Relaxed structures from a DFT study of Nb at the Σ5 (310)[001] symmetric tilt grain boundary in bcc Mo

They can include metastable forms and reference structures, such as a clean host or a free molecule. Learned potentials proposed many of the starting structures, and made any amorphous part.

A slab (Mo129Nb), relaxed in r2SCAN with the first 15 atoms held:
130
Lattice="7.8769 4.9818 0 -7.8769 4.9818 0 0 0 37.72" pbc="T T F"
Mo -1.161 1.522 17.173
Mo 1.989 1.522 17.173
Mo -2.737 6.504 17.173
Mo 0.414 6.504 17.173
Mo 3.565 6.504 17.173
Mo -4.721 4.457 18.357
Mo -1.57 4.457 18.357
Mo 1.581 4.457 18.357
Mo 4.732 4.457 18.357
Mo 0.005 9.439 18.357
Mo -1.973 1.498 19.564
Mo 1.178 1.498 19.564
Mo -3.548 6.48 19.564
Mo -0.397 6.48 19.564
Mo 2.754 6.48 19.564
Mo -2.822 3.407 6.493
Mo 0.328 3.407 6.493
Mo 3.479 3.407 6.493
Mo -1.247 8.389 6.493
Mo 1.904 8.389 6.493
Mo -1.251 1.571 7.282
Mo 1.9 1.571 7.282
Mo -2.826 6.553 7.282
Mo 0.325 6.553 7.282
Mo 3.476 6.553 7.282
Mo -4.403 4.505 8.246
Mo -1.252 4.505 8.246
Mo 1.899 4.505 8.246
Mo 5.05 4.505 8.246
Mo 0.324 9.486 8.246
Mo -2.824 2.498 9.29
Mo 0.326 2.498 9.29
Mo 3.477 2.498 9.29
Mo -1.249 7.48 9.29
Mo 1.902 7.48 9.29
Mo -5.976 5.486 10.257
Mo -2.826 5.486 10.257
Mo 0.325 5.486 10.257
Mo 3.476 5.486 10.257
Mo 6.627 5.486 10.257
Mo -4.399 3.504 11.27
Mo -1.248 3.504 11.27
Mo 1.903 3.504 11.27
Mo 5.054 3.504 11.27
Mo 0.327 8.486 11.27
Mo 0.321 1.515 12.265
Mo -4.405 6.496 12.265
Mo -1.254 6.496 12.265
Mo 1.896 6.496 12.265
Mo 5.047 6.496 12.265
Mo -5.981 4.505 13.257
Mo -2.83 4.505 13.257
Mo 0.321 4.505 13.257
Mo 3.471 4.505 13.257
Mo 6.622 4.505 13.257
Mo -1.252 2.519 14.249
Mo 1.899 2.519 14.249
Mo -2.828 7.501 14.249
Mo 0.323 7.501 14.249
Mo 3.474 7.501 14.249
Mo 0.328 0.51 15.247
Mo -4.398 5.492 15.247
Mo -1.247 5.492 15.247
Mo 1.904 5.492 15.247
Mo 5.054 5.492 15.247
Mo -2.84 3.519 16.249
Mo 0.311 3.519 16.249
Mo 3.461 3.519 16.249
Mo -1.265 8.501 16.249
Mo 1.886 8.501 16.249
Mo -3.456 3.494 20.467
Mo -0.305 3.494 20.467
Mo 2.846 3.493 20.468
Mo -1.881 8.475 20.468
Mo 1.27 8.475 20.466
Mo -0.319 0.481 21.474
Mo -5.046 5.463 21.475
Mo -1.895 5.463 21.475
Mo 1.256 5.463 21.474
Mo 4.406 5.462 21.473
Mo -1.888 2.494 22.485
Mo 1.262 2.494 22.486
Mo -3.464 7.476 22.485
Mo -0.314 7.476 22.485
Mo 2.837 7.476 22.485
Mo -6.609 4.479 23.461
Mo -3.46 4.479 23.46
Mo -0.31 4.479 23.461
Mo 2.842 4.479 23.462
Mo 5.993 4.479 23.462
Mo -0.31 1.489 24.46
Mo -5.035 6.47 24.461
Mo -1.886 6.47 24.46
Mo 1.265 6.471 24.46
Mo 4.416 6.471 24.457
Mo -5.044 3.487 25.461
Mo -1.892 3.487 25.461
Mo 1.258 3.486 25.465
Mo 4.409 3.487 25.461
Mo -0.317 8.468 25.465
Mo -6.619 5.472 26.453
Mo -3.467 5.473 26.454
Mo -0.315 5.472 26.453
Mo 2.835 5.477 26.451
Mo 5.984 5.476 26.451
Mo -3.462 2.473 27.458
Mo -0.315 2.476 27.462
Mo 2.831 2.481 27.455
Mo -1.879 7.462 27.456
Mo 1.267 7.457 27.462
Mo -5.045 4.46 28.433
Mo -1.878 4.46 28.432
Mo 1.264 4.47 28.432
Mo 4.415 4.474 28.429
Mo -0.311 9.453 28.432
Mo -1.891 1.492 29.472
Mo 1.26 1.488 29.482
Nb -3.463 6.479 29.504
Mo -0.309 6.47 29.482
Mo 2.843 6.473 29.472
Mo -0.328 3.53 30.442
Mo 1.27 8.512 30.442
Mo -3.468 3.532 30.453
Mo 2.81 3.565 30.452
Mo -1.867 8.548 30.452
Mo -0.324 0.412 31.232
Mo 1.274 5.394 31.231
Mo 4.414 5.383 31.232
Mo -5.08 5.317 31.27
Mo -1.847 5.319 31.269
